Relaxed structures: TiBrCl

Films of TiBrCl were cut with (100) or (101) faces. Each has the bulk's composition, and bare surfaces. Indices refer to the conventional cell of the ordered crystal (P4/nmm). On the cubic axes of the simpler crystal in which Cl and Br aren't told apart, (100) is of the type {110} and (101) is of the type {111}. The in-plane lattice was held at the bulk's, and all atoms relaxed.

The (101) surface of TiBrCl (P4/nmm), 10.8 Å film, spin-polarized, relaxed in LDA (GPAW):
18
Lattice="7.6216 0 0 0 4.4107 0 0 0 21.9927" pbc="T T F"
Br 6.631 2.205 6.214
Cl 2.357 0 6.479
Ti 0.049 0 7.502
Ti 3.601 2.205 7.465
Br 5.035 0 8.117
Cl 1.254 2.205 8.435
Cl 7.509 0 10.062
Br 3.882 2.205 10.122
Ti 5.141 0 11.002
Ti 1.168 2.205 10.991
Br 2.428 0 11.87
Cl 6.422 2.205 11.931
Cl 5.056 0 13.557
Br 1.275 2.205 13.876
Ti 2.708 0 14.527
Ti 6.26 2.205 14.491
Cl 3.952 2.205 15.513
Br 7.3 0 15.779
